Relaxed crystal structures

TbY2Ni6B6C3 (I4/mmm), relaxed in r2SCAN:
{"group": "I4/mmm", "cell": {"a": 3.528, "c": 31.094}, "sites": [["Tb", "2a", 0, 0, 0], ["Y", "4e", 0, 0, 0.3334], ["Ni", "4d", 0, 0.5, 0.25], ["Ni", "8g", 0, 0.5, 0.0832], ["B", "4e", 0, 0, 0.1185], ["B", "4e", 0, 0, 0.2145], ["B", "4e", 0, 0, 0.452], ["C", "2b", 0, 0, 0.5], ["C", "4e", 0, 0, 0.1665]]}

SrNi2B2C (I4/mmm), relaxed in r2SCAN:
{"group": "I4/mmm", "cell": {"a": 3.739, "c": 9.911}, "sites": [["Sr", "2a", 0, 0, 0], ["Ni", "4d", 0, 0.5, 0.25], ["B", "4e", 0, 0, 0.3512], ["C", "2b", 0, 0, 0.5]]}

AcNi2B2C (I4/mmm), relaxed in r2SCAN:
{"group": "I4/mmm", "cell": {"a": 3.898, "c": 9.724}, "sites": [["Ac", "2a", 0, 0, 0], ["Ni", "4d", 0, 0.5, 0.25], ["B", "4e", 0, 0, 0.3464], ["C", "2b", 0, 0, 0.5]]}

Ac3Ni4Rh2B6C3 (I4/mmm), relaxed in PBEsol:
{"group": "I4/mmm", "cell": {"a": 3.887, "c": 29.625}, "sites": [["Ac", "2a", 0, 0, 0], ["Ac", "4e", 0, 0, 0.3366], ["Rh", "4d", 0, 0.5, 0.25], ["Ni", "8g", 0, 0.5, 0.0814], ["B", "4e", 0, 0, 0.1127], ["B", "4e", 0, 0, 0.2144], ["B", "4e", 0, 0, 0.4496], ["C", "2b", 0, 0, 0.5], ["C", "4e", 0, 0, 0.1626]]}

BaLa2Ni6B6C3 (I4/mmm), relaxed in r2SCAN:
{"group": "I4/mmm", "cell": {"a": 3.834, "c": 29.217}, "sites": [["Ba", "2a", 0, 0, 0], ["La", "4e", 0, 0, 0.3331], ["Ni", "4d", 0, 0.5, 0.25], ["Ni", "8g", 0, 0.5, 0.0845], ["B", "4e", 0, 0, 0.1168], ["B", "4e", 0, 0, 0.2185], ["B", "4e", 0, 0, 0.4493], ["C", "2b", 0, 0, 0.5], ["C", "4e", 0, 0, 0.1677]]}

AcNi2B2 (I4/mmm), relaxed in PBEsol:
{"group": "I4/mmm", "cell": {"a": 3.622, "c": 10.601}, "sites": [["Ac", "2a", 0, 0, 0], ["Ni", "4d", 0, 0.5, 0.25], ["B", "4e", 0, 0, 0.3319]]}

La2AcNi6B6C3 (I4/mmm), relaxed in r2SCAN:
{"group": "I4/mmm", "cell": {"a": 3.822, "c": 29.253}, "sites": [["Ac", "2a", 0, 0, 0], ["La", "4e", 0, 0, 0.3326], ["Ni", "4d", 0, 0.5, 0.25], ["Ni", "8g", 0, 0.5, 0.0846], ["B", "4e", 0, 0, 0.1164], ["B", "4e", 0, 0, 0.2182], ["B", "4e", 0, 0, 0.4487], ["C", "2b", 0, 0, 0.5], ["C", "4e", 0, 0, 0.1673]]}

Ac3Ni4Rh2B6C3 (I4/mmm), relaxed in r2SCAN:
{"group": "I4/mmm", "cell": {"a": 3.926, "c": 29.751}, "sites": [["Ac", "2a", 0, 0, 0], ["Ac", "4e", 0, 0, 0.3366], ["Rh", "4d", 0, 0.5, 0.25], ["Ni", "8g", 0, 0.5, 0.0814], ["B", "4e", 0, 0, 0.1133], ["B", "4e", 0, 0, 0.2144], ["B", "4e", 0, 0, 0.4499], ["C", "2b", 0, 0, 0.5], ["C", "4e", 0, 0, 0.1629]]}

Ac3Co2Ni4B6C3 (I4/mmm), relaxed in PBEsol:
{"group": "I4/mmm", "cell": {"a": 3.829, "c": 29.336}, "sites": [["Ac", "2a", 0, 0, 0], ["Ac", "4e", 0, 0, 0.3317], ["Co", "4d", 0, 0.5, 0.25], ["Ni", "8g", 0, 0.5, 0.0833], ["B", "4e", 0, 0, 0.1155], ["B", "4e", 0, 0, 0.2181], ["B", "4e", 0, 0, 0.449], ["C", "2b", 0, 0, 0.5], ["C", "4e", 0, 0, 0.1659]]}

Ac5Ni6Rh4B10C5 (I4/mmm), relaxed in r2SCAN:
{"group": "I4/mmm", "cell": {"a": 3.932, "c": 49.735}, "sites": [["Ac", "2a", 0, 0, 0], ["Ac", "4e", 0, 0, 0.4024], ["Ac", "4e", 0, 0, 0.201], ["Ni", "8g", 0, 0.5, 0.0486], ["Rh", "8g", 0, 0.5, 0.1493], ["Ni", "4d", 0, 0.5, 0.25], ["B", "4e", 0, 0, 0.47], ["B", "4e", 0, 0, 0.0676], ["B", "4e", 0, 0, 0.128], ["B", "4e", 0, 0, 0.3296], ["B", "4e", 0, 0, 0.2691], ["C", "2b", 0, 0, 0.5], ["C", "4e", 0, 0, 0.0972], ["C", "4e", 0, 0, 0.2988]]}

Ac5Ni6Rh4B10C5 (I-4m2), relaxed in r2SCAN:
{"group": "I-4m2", "cell": {"a": 3.904, "c": 50.432}, "sites": [["Ac", "2a", 0, 0, 0], ["Ac", "4e", 0, 0, 0.3992], ["Ac", "4e", 0, 0, 0.2018], ["Rh", "4f", 0, 0.5, 0.0504], ["Ni", "4f", 0, 0.5, 0.9496], ["Ni", "4f", 0, 0.5, 0.1514], ["Rh", "4f", 0, 0.5, 0.8487], ["Ni", "2c", 0, 0.5, 0.25], ["Ni", "2d", 0, 0.5, 0.75], ["B", "4e", 0, 0, 0.4702], ["B", "4e", 0, 0, 0.0711], ["B", "4e", 0, 0, 0.1306], ["B", "4e", 0, 0, 0.3283], ["B", "4e", 0, 0, 0.2689], ["C", "2b", 0, 0, 0.5], ["C", "4e", 0, 0, 0.1008], ["C", "4e", 0, 0, 0.2984]]}

La2AcNi6B6C3 (Immm), relaxed in r2SCAN:
{"group": "Immm", "cell": {"a": 11.46, "b": 3.815, "c": 9.762}, "sites": [["Ac", "2a", 0, 0, 0], ["La", "4e", 0.3352, 0, 0], ["C", "2c", 0.5, 0.5, 0], ["C", "4f", 0.1728, 0.5, 0], ["B", "4i", 0, 0, 0.3474], ["B", "8m", 0.3309, 0, 0.347], ["Ni", "4j", 0.5, 0, 0.2491], ["Ni", "8m", 0.1669, 0, 0.2504]]}

La2AcNi6B6C3 (Fmmm), relaxed in r2SCAN:
{"group": "Fmmm", "cell": {"a": 16.195, "b": 5.404, "c": 9.757}, "sites": [["Ac", "4a", 0, 0, 0], ["La", "8g", 0.3334, 0, 0], ["C", "4b", 0, 0, 0.5], ["C", "8g", 0.1699, 0, 0], ["B", "8i", 0, 0, 0.347], ["B", "16n", 0.3316, 0, 0.3471], ["Ni", "8f", 0.25, 0.25, 0.25], ["Ni", "16l", 0.0846, 0.25, 0.25]]}
